Relaxed crystal structures

Cu4Si3 (I4/mmm), relaxed in r2SCAN:
{"group": "I4/mmm", "cell": {"a": 3.265, "c": 16.618}, "sites": [["Cu", "4e", 0, 0, 0.1444], ["Cu", "4e", 0, 0, 0.4272], ["Si", "2a", 0, 0, 0], ["Si", "4e", 0, 0, 0.2861]]}

Cu4Si3 (R-3m), relaxed in r2SCAN:
{"group": "R-3m", "cell": {"a": 3.952, "c": 44.299}, "sites": [["Si", "6c", 0, 0, 0.0266], ["Si", "6c", 0, 0, 0.712], ["Si", "6c", 0, 0, 0.7675], ["Cu", "6c", 0, 0, 0.4186], ["Cu", "6c", 0, 0, 0.1173], ["Cu", "6c", 0, 0, 0.4729], ["Cu", "6c", 0, 0, 0.8236]]}

Cu4Si3 (R-3m), relaxed in r2SCAN:
{"group": "R-3m", "cell": {"a": 3.971, "c": 239.655}, "sites": [["Si", "3a", 0, 0, 0], ["Cu", "6c", 0, 0, 0.3366], ["Cu", "6c", 0, 0, 0.6739], ["Cu", "6c", 0, 0, 0.0101], ["Cu", "6c", 0, 0, 0.3474], ["Si", "6c", 0, 0, 0.6841], ["Cu", "6c", 0, 0, 0.0206], ["Cu", "6c", 0, 0, 0.3578], ["Cu", "6c", 0, 0, 0.6942], ["Cu", "6c", 0, 0, 0.0315], ["Si", "6c", 0, 0, 0.3679], ["Cu", "6c", 0, 0, 0.7047], ["Cu", "6c", 0, 0, 0.0419], ["Cu", "6c", 0, 0, 0.3781], ["Cu", "6c", 0, 0, 0.7155], ["Si", "6c", 0, 0, 0.0521], ["Cu", "6c", 0, 0, 0.3886], ["Cu", "6c", 0, 0, 0.7259], ["Cu", "6c", 0, 0, 0.0623], ["Cu", "6c", 0, 0, 0.3993], ["Si", "6c", 0, 0, 0.7361], ["Cu", "6c", 0, 0, 0.0728], ["Cu", "6c", 0, 0, 0.4097], ["Cu", "6c", 0, 0, 0.7463], ["Cu", "6c", 0, 0, 0.0838], ["Si", "6c", 0, 0, 0.4197], ["Cu", "6c", 0, 0, 0.7567], ["Cu", "6c", 0, 0, 0.0942], ["Si", "6c", 0, 0, 0.7666], ["Si", "6c", 0, 0, 0.4368], ["Si", "6c", 0, 0, 0.4466], ["Si", "6c", 0, 0, 0.1164], ["Si", "6c", 0, 0, 0.1262], ["Si", "6c", 0, 0, 0.796], ["Si", "6c", 0, 0, 0.8059], ["Si", "6c", 0, 0, 0.4756], ["Si", "6c", 0, 0, 0.4855], ["Si", "6c", 0, 0, 0.1553], ["Si", "6c", 0, 0, 0.1651]]}

Cu4Si3 (P-3m1), relaxed in r2SCAN:
{"group": "P-3m1", "cell": {"a": 3.937, "c": 14.701}, "sites": [["Si", "2c", 0, 0, 0.08], ["Si", "2d", "1/3", "2/3", 0.1401], ["Cu", "2d", "1/3", "2/3", 0.3024], ["Cu", "2c", 0, 0, 0.2393], ["Si", "2d", "2/3", "1/3", 0.3618], ["Cu", "2c", 0, 0, 0.409], ["Cu", "2d", "1/3", "2/3", 0.4723]]}

Cu4Si3 (R-3m), relaxed in r2SCAN:
{"group": "R-3m", "cell": {"a": 3.962, "c": 244.992}, "sites": [["Si", "3a", 0, 0, 0], ["Cu", "6c", 0, 0, 0.3365], ["Cu", "6c", 0, 0, 0.6737], ["Cu", "6c", 0, 0, 0.0102], ["Cu", "6c", 0, 0, 0.3468], ["Cu", "6c", 0, 0, 0.684], ["Si", "6c", 0, 0, 0.0204], ["Cu", "6c", 0, 0, 0.357], ["Cu", "6c", 0, 0, 0.6942], ["Cu", "6c", 0, 0, 0.0306], ["Cu", "6c", 0, 0, 0.3673], ["Cu", "6c", 0, 0, 0.7044], ["Si", "6c", 0, 0, 0.0408], ["Cu", "6c", 0, 0, 0.3774], ["Cu", "6c", 0, 0, 0.7147], ["Cu", "6c", 0, 0, 0.0509], ["Cu", "6c", 0, 0, 0.3877], ["Cu", "6c", 0, 0, 0.725], ["Si", "6c", 0, 0, 0.0611], ["Cu", "6c", 0, 0, 0.3979], ["Cu", "6c", 0, 0, 0.7353], ["Cu", "6c", 0, 0, 0.0712], ["Cu", "6c", 0, 0, 0.4082], ["Cu", "6c", 0, 0, 0.7457], ["Si", "6c", 0, 0, 0.0812], ["Cu", "6c", 0, 0, 0.4184], ["Cu", "6c", 0, 0, 0.7558], ["Si", "6c", 0, 0, 0.4282], ["Si", "6c", 0, 0, 0.7652], ["Si", "6c", 0, 0, 0.7748], ["Si", "6c", 0, 0, 0.1111], ["Si", "6c", 0, 0, 0.1207], ["Si", "6c", 0, 0, 0.4571], ["Si", "6c", 0, 0, 0.4668], ["Si", "6c", 0, 0, 0.8031], ["Si", "6c", 0, 0, 0.8128], ["Si", "6c", 0, 0, 0.1492], ["Si", "6c", 0, 0, 0.1588], ["Si", "6c", 0, 0, 0.4952]]}

Cu4Si3 (R-3m), relaxed in r2SCAN:
{"group": "R-3m", "cell": {"a": 3.976, "c": 236.042}, "sites": [["Si", "3a", 0, 0, 0], ["Cu", "6c", 0, 0, 0.6701], ["Cu", "6c", 0, 0, 0.3404], ["Cu", "6c", 0, 0, 0.0108], ["Si", "6c", 0, 0, 0.6808], ["Cu", "6c", 0, 0, 0.3509], ["Cu", "6c", 0, 0, 0.0215], ["Cu", "6c", 0, 0, 0.6911], ["Cu", "6c", 0, 0, 0.3618], ["Si", "6c", 0, 0, 0.0318], ["Cu", "6c", 0, 0, 0.7018], ["Cu", "6c", 0, 0, 0.3722], ["Cu", "6c", 0, 0, 0.0426], ["Si", "6c", 0, 0, 0.7126], ["Cu", "6c", 0, 0, 0.3827], ["Cu", "6c", 0, 0, 0.0531], ["Cu", "6c", 0, 0, 0.7234], ["Si", "6c", 0, 0, 0.3934], ["Cu", "6c", 0, 0, 0.0636], ["Cu", "6c", 0, 0, 0.7342], ["Cu", "6c", 0, 0, 0.4037], ["Cu", "6c", 0, 0, 0.0744], ["Si", "6c", 0, 0, 0.7446], ["Cu", "6c", 0, 0, 0.4143], ["Cu", "6c", 0, 0, 0.0849], ["Cu", "6c", 0, 0, 0.7555], ["Si", "6c", 0, 0, 0.4251], ["Cu", "6c", 0, 0, 0.0954], ["Cu", "6c", 0, 0, 0.766], ["Si", "6c", 0, 0, 0.1054], ["Si", "6c", 0, 0, 0.7758], ["Si", "6c", 0, 0, 0.7858], ["Si", "6c", 0, 0, 0.4555], ["Si", "6c", 0, 0, 0.4656], ["Si", "6c", 0, 0, 0.1354], ["Si", "6c", 0, 0, 0.1454], ["Si", "6c", 0, 0, 0.8152], ["Si", "6c", 0, 0, 0.8252], ["Si", "6c", 0, 0, 0.495]]}

Cu4Si3 (P-3m1), relaxed in r2SCAN:
{"group": "P-3m1", "cell": {"a": 3.975, "c": 79.893}, "sites": [["Si", "1a", 0, 0, 0], ["Cu", "2d", "1/3", "2/3", 0.0097], ["Cu", "2d", "2/3", "1/3", 0.0217], ["Cu", "2c", 0, 0, 0.0303], ["Cu", "2d", "1/3", "2/3", 0.042], ["Si", "2d", "2/3", "1/3", 0.0521], ["Cu", "2c", 0, 0, 0.0617], ["Cu", "2d", "1/3", "2/3", 0.0732], ["Cu", "2d", "2/3", "1/3", 0.0826], ["Cu", "2c", 0, 0, 0.0943], ["Si", "2d", "1/3", "2/3", 0.1035], ["Cu", "2d", "2/3", "1/3", 0.1138], ["Cu", "2c", 0, 0, 0.1257], ["Cu", "2d", "1/3", "2/3", 0.1339], ["Cu", "2d", "2/3", "1/3", 0.146], ["Si", "2c", 0, 0, 0.1561], ["Cu", "2d", "1/3", "2/3", 0.1654], ["Cu", "2d", "2/3", "1/3", 0.1773], ["Cu", "2c", 0, 0, 0.1865], ["Cu", "2d", "1/3", "2/3", 0.1977], ["Si", "2d", "2/3", "1/3", 0.2077], ["Cu", "2c", 0, 0, 0.218], ["Cu", "2d", "1/3", "2/3", 0.2288], ["Cu", "2d", "2/3", "1/3", 0.2384], ["Cu", "2c", 0, 0, 0.2507], ["Si", "2d", "1/3", "2/3", 0.2589], ["Cu", "2d", "2/3", "1/3", 0.2698], ["Cu", "2c", 0, 0, 0.2816], ["Si", "2d", "2/3", "1/3", 0.2996], ["Si", "2c", 0, 0, 0.3107], ["Si", "2c", 0, 0, 0.3401], ["Si", "2d", "1/3", "2/3", 0.3492], ["Si", "2d", "1/3", "2/3", 0.3788], ["Si", "2d", "2/3", "1/3", 0.3881], ["Si", "2d", "2/3", "1/3", 0.4177], ["Si", "2c", 0, 0, 0.427], ["Si", "2c", 0, 0, 0.4565], ["Si", "2d", "1/3", "2/3", 0.4658], ["Si", "2d", "1/3", "2/3", 0.4953]]}

Cu4Si3 (P21/m), relaxed in r2SCAN:
{"group": "P2_1/m", "cell": {"a": 6.749, "b": 4.01, "c": 36.575, "beta": 86.48}, "sites": [["Si", "2e", 0.7719, 0.25, 0.008], ["Cu", "2e", 0.1263, 0.25, 0.0283], ["Cu", "2e", 0.4336, 0.25, 0.9844], ["Cu", "2e", 0.4801, 0.25, 0.0546], ["Cu", "2e", 0.0936, 0.25, 0.9607], ["Cu", "2e", 0.8278, 0.25, 0.0771], ["Cu", "2e", 0.7449, 0.25, 0.9397], ["Cu", "2e", 0.1692, 0.25, 0.0995], ["Cu", "2e", 0.3949, 0.25, 0.9132], ["Si", "2e", 0.5064, 0.25, 0.1224], ["Si", "2e", 0.0363, 0.25, 0.892], ["Cu", "2e", 0.8645, 0.25, 0.1444], ["Cu", "2e", 0.6997, 0.25, 0.8684], ["Cu", "2e", 0.2098, 0.25, 0.1699], ["Cu", "2e", 0.3562, 0.25, 0.846], ["Cu", "2e", 0.5552, 0.25, 0.1897], ["Cu", "2e", 0.0099, 0.25, 0.8222], ["Cu", "2e", 0.889, 0.25, 0.2152], ["Cu", "2e", 0.6593, 0.25, 0.795], ["Si", "2e", 0.2227, 0.25, 0.2359], ["Si", "2e", 0.3069, 0.25, 0.7774], ["Cu", "2e", 0.5709, 0.25, 0.256], ["Cu", "2e", 0.9692, 0.25, 0.75], ["Cu", "2e", 0.9278, 0.25, 0.2827], ["Cu", "2e", 0.618, 0.25, 0.7265], ["Si", "2e", 0.4517, 0.25, 0.3174], ["Si", "2e", 1.0469, 0.25, 0.6818], ["Si", "2e", 0.7702, 0.25, 0.3413], ["Si", "2e", 0.7246, 0.25, 0.66], ["Si", "2e", 0.7802, 0.25, 0.4053], ["Si", "2e", 0.7193, 0.25, 0.5955], ["Si", "2e", 0.1103, 0.25, 0.425], ["Si", "2e", 0.3909, 0.25, 0.5748], ["Si", "2e", 0.0855, 0.25, 0.4897], ["Si", "2e", 0.4147, 0.25, 0.5102]]}

Cu4Si3 (I-4m2), relaxed in r2SCAN:
{"group": "I-4m2", "cell": {"a": 3.773, "c": 152.221}, "sites": [["Cu", "2a", 0, 0, 0], ["Cu", "2b", 0, 0, 0.5], ["Si", "4f", 0, 0.5, 0.0109], ["Cu", "4f", 0, 0.5, 0.5109], ["Cu", "4e", 0, 0, 0.0214], ["Cu", "4e", 0, 0, 0.5216], ["Cu", "4f", 0, 0.5, 0.0327], ["Cu", "4f", 0, 0.5, 0.5325], ["Si", "4e", 0, 0, 0.0432], ["Cu", "4e", 0, 0, 0.5431], ["Cu", "4f", 0, 0.5, 0.0541], ["Cu", "4f", 0, 0.5, 0.554], ["Cu", "4e", 0, 0, 0.0649], ["Si", "4e", 0, 0, 0.565], ["Cu", "4f", 0, 0.5, 0.0754], ["Cu", "4f", 0, 0.5, 0.5756], ["Cu", "4e", 0, 0, 0.0865], ["Cu", "4e", 0, 0, 0.5867], ["Si", "4f", 0, 0.5, 0.0973], ["Cu", "4f", 0, 0.5, 0.5973], ["Cu", "4e", 0, 0, 0.1083], ["Cu", "4e", 0, 0, 0.6081], ["Cu", "4f", 0, 0.5, 0.1192], ["Si", "4f", 0, 0.5, 0.6191], ["Cu", "4e", 0, 0, 0.1296], ["Cu", "4e", 0, 0, 0.6298], ["Cu", "4f", 0, 0.5, 0.1408], ["Cu", "4f", 0, 0.5, 0.6409], ["Si", "4e", 0, 0, 0.6502], ["Si", "4f", 0, 0.5, 0.6593], ["Si", "4e", 0, 0, 0.1684], ["Si", "4f", 0, 0.5, 0.1774], ["Si", "4e", 0, 0, 0.6865], ["Si", "4f", 0, 0.5, 0.6956], ["Si", "4e", 0, 0, 0.2046], ["Si", "4f", 0, 0.5, 0.2137], ["Si", "4e", 0, 0, 0.7228], ["Si", "4f", 0, 0.5, 0.7319], ["Si", "4e", 0, 0, 0.2409], ["Si", "2c", 0, 0.5, 0.25]]}

Cu4Si3 (P-4m2), relaxed in r2SCAN:
{"group": "P-4m2", "cell": {"a": 3.723, "c": 75.781}, "sites": [["Cu", "1a", 0, 0, 0], ["Cu", "1b", 0.5, 0.5, 0], ["Si", "2g", 0, 0.5, 0.0225], ["Cu", "2g", 0.5, 0, 0.0225], ["Cu", "2e", 0, 0, 0.045], ["Cu", "2f", 0.5, 0.5, 0.045], ["Cu", "2g", 0, 0.5, 0.0675], ["Si", "2g", 0.5, 0, 0.0675], ["Cu", "2e", 0, 0, 0.0899], ["Cu", "2f", 0.5, 0.5, 0.09], ["Si", "2g", 0, 0.5, 0.1124], ["Cu", "2g", 0.5, 0, 0.1125], ["Cu", "2e", 0, 0, 0.1349], ["Cu", "2f", 0.5, 0.5, 0.1349], ["Cu", "2g", 0, 0.5, 0.1574], ["Si", "2g", 0.5, 0, 0.1573], ["Cu", "2e", 0, 0, 0.1798], ["Cu", "2f", 0.5, 0.5, 0.1799], ["Si", "2g", 0, 0.5, 0.2022], ["Cu", "2g", 0.5, 0, 0.2024], ["Cu", "2e", 0, 0, 0.2249], ["Cu", "2f", 0.5, 0.5, 0.2247], ["Cu", "2g", 0, 0.5, 0.2474], ["Si", "2g", 0.5, 0, 0.247], ["Cu", "2e", 0, 0, 0.2695], ["Cu", "2f", 0.5, 0.5, 0.2699], ["Si", "2g", 0, 0.5, 0.2918], ["Cu", "2g", 0.5, 0, 0.2923], ["Cu", "2e", 0, 0, 0.3139], ["Cu", "2f", 0.5, 0.5, 0.315], ["Si", "2g", 0.5, 0, 0.3344], ["Si", "2e", 0, 0, 0.3529], ["Si", "2g", 0, 0.5, 0.3712], ["Si", "2f", 0.5, 0.5, 0.3896], ["Si", "2g", 0.5, 0, 0.408], ["Si", "2e", 0, 0, 0.4264], ["Si", "2g", 0, 0.5, 0.4448], ["Si", "2f", 0.5, 0.5, 0.4632], ["Si", "2g", 0.5, 0, 0.4816], ["Si", "1d", 0, 0, 0.5]]}

Cu4Si3 (Amm2), relaxed in r2SCAN:
{"group": "Amm2", "cell": {"a": 3.746, "b": 3.749, "c": 151.897}, "sites": [["Cu", "2a", 0, 0.5, 0], ["Cu", "2b", 0.5, 0, 0.0001], ["Cu", "2a", 0, 0, 0.0111], ["Cu", "2b", 0.5, 0.5, 0.0114], ["Si", "2a", 0, 0.5, 0.022], ["Cu", "2b", 0.5, 0, 0.0219], ["Cu", "2a", 0, 0, 0.0331], ["Cu", "2b", 0.5, 0.5, 0.033], ["Cu", "2a", 0, 0.5, 0.0442], ["Si", "2b", 0.5, 0, 0.0442], ["Cu", "2a", 0, 0, 0.0553], ["Cu", "2b", 0.5, 0.5, 0.0553], ["Si", "2a", 0, 0.5, 0.0663], ["Cu", "2b", 0.5, 0, 0.0664], ["Cu", "2a", 0, 0, 0.0775], ["Cu", "2b", 0.5, 0.5, 0.0774], ["Cu", "2a", 0, 0.5, 0.0885], ["Si", "2b", 0.5, 0, 0.0885], ["Cu", "2a", 0, 0, 0.0996], ["Cu", "2b", 0.5, 0.5, 0.0996], ["Si", "2a", 0, 0.5, 0.1107], ["Cu", "2b", 0.5, 0, 0.1107], ["Cu", "2a", 0, 0, 0.1218], ["Cu", "2b", 0.5, 0.5, 0.1217], ["Cu", "2a", 0, 0.5, 0.1328], ["Si", "2b", 0.5, 0, 0.1328], ["Cu", "2a", 0, 0, 0.1434], ["Cu", "2b", 0.5, 0.5, 0.1436], ["Cu", "2a", 0, 0.5, 0.1547], ["Cu", "2b", 0.5, 0, 0.1549], ["Si", "2a", 0, 0, 0.1655], ["Cu", "2b", 0.5, 0.5, 0.1655], ["Cu", "2a", 0, 0.5, 0.1766], ["Cu", "2b", 0.5, 0, 0.1766], ["Cu", "2a", 0, 0, 0.1876], ["Si", "2b", 0.5, 0.5, 0.1877], ["Cu", "2a", 0, 0.5, 0.1987], ["Cu", "2b", 0.5, 0, 0.1987], ["Si", "2a", 0, 0, 0.2098], ["Cu", "2b", 0.5, 0.5, 0.2098], ["Cu", "2a", 0, 0.5, 0.2209], ["Cu", "2b", 0.5, 0, 0.2209], ["Cu", "2a", 0, 0, 0.232], ["Si", "2b", 0.5, 0.5, 0.232], ["Cu", "2a", 0, 0.5, 0.2431], ["Cu", "2b", 0.5, 0, 0.243], ["Si", "2a", 0, 0, 0.2541], ["Cu", "2b", 0.5, 0.5, 0.2542], ["Cu", "2a", 0, 0.5, 0.2652], ["Cu", "2b", 0.5, 0, 0.2653], ["Cu", "2a", 0, 0, 0.2764], ["Si", "2b", 0.5, 0.5, 0.2763], ["Cu", "2a", 0, 0.5, 0.2872], ["Cu", "2b", 0.5, 0, 0.287], ["Cu", "2a", 0, 0, 0.2983], ["Cu", "2b", 0.5, 0.5, 0.2984], ["Si", "2a", 0, 0.5, 0.3078], ["Si", "2b", 0.5, 0.5, 0.317], ["Si", "2b", 0.5, 0, 0.3261], ["Si", "2a", 0, 0, 0.3352], ["Si", "2a", 0, 0.5, 0.3444], ["Si", "2b", 0.5, 0.5, 0.3535], ["Si", "2b", 0.5, 0, 0.3626], ["Si", "2a", 0, 0, 0.3718], ["Si", "2a", 0, 0.5, 0.3809], ["Si", "2b", 0.5, 0.5, 0.39], ["Si", "2b", 0.5, 0, 0.3992], ["Si", "2a", 0, 0, 0.4083], ["Si", "2a", 0, 0.5, 0.4175], ["Si", "2b", 0.5, 0.5, 0.4266], ["Si", "2b", 0.5, 0, 0.4357], ["Si", "2a", 0, 0, 0.4449], ["Si", "2a", 0, 0.5, 0.454], ["Si", "2b", 0.5, 0.5, 0.4631], ["Si", "2b", 0.5, 0, 0.4723], ["Si", "2a", 0, 0, 0.4814], ["Si", "2a", 0, 0.5, 0.4905]]}

Cu4Si3 (R-3m), relaxed in r2SCAN:
{"group": "R-3m", "cell": {"a": 3.964, "c": 133.363}, "sites": [["Cu", "6c", 0, 0, 0.0095], ["Cu", "6c", 0, 0, 0.028], ["Cu", "6c", 0, 0, 0.0633], ["Cu", "6c", 0, 0, 0.0817], ["Cu", "6c", 0, 0, 0.2387], ["Cu", "6c", 0, 0, 0.2592], ["Cu", "6c", 0, 0, 0.2918], ["Cu", "6c", 0, 0, 0.3123], ["Cu", "6c", 0, 0, 0.3315], ["Cu", "6c", 0, 0, 0.3682], ["Cu", "6c", 0, 0, 0.3869], ["Cu", "6c", 0, 0, 0.4235], ["Si", "6c", 0, 0, 0.0459], ["Si", "6c", 0, 0, 0.0994], ["Si", "6c", 0, 0, 0.117], ["Si", "6c", 0, 0, 0.1462], ["Si", "6c", 0, 0, 0.1639], ["Si", "6c", 0, 0, 0.3497], ["Si", "6c", 0, 0, 0.4048], ["Si", "6c", 0, 0, 0.456], ["Si", "6c", 0, 0, 0.4738]]}
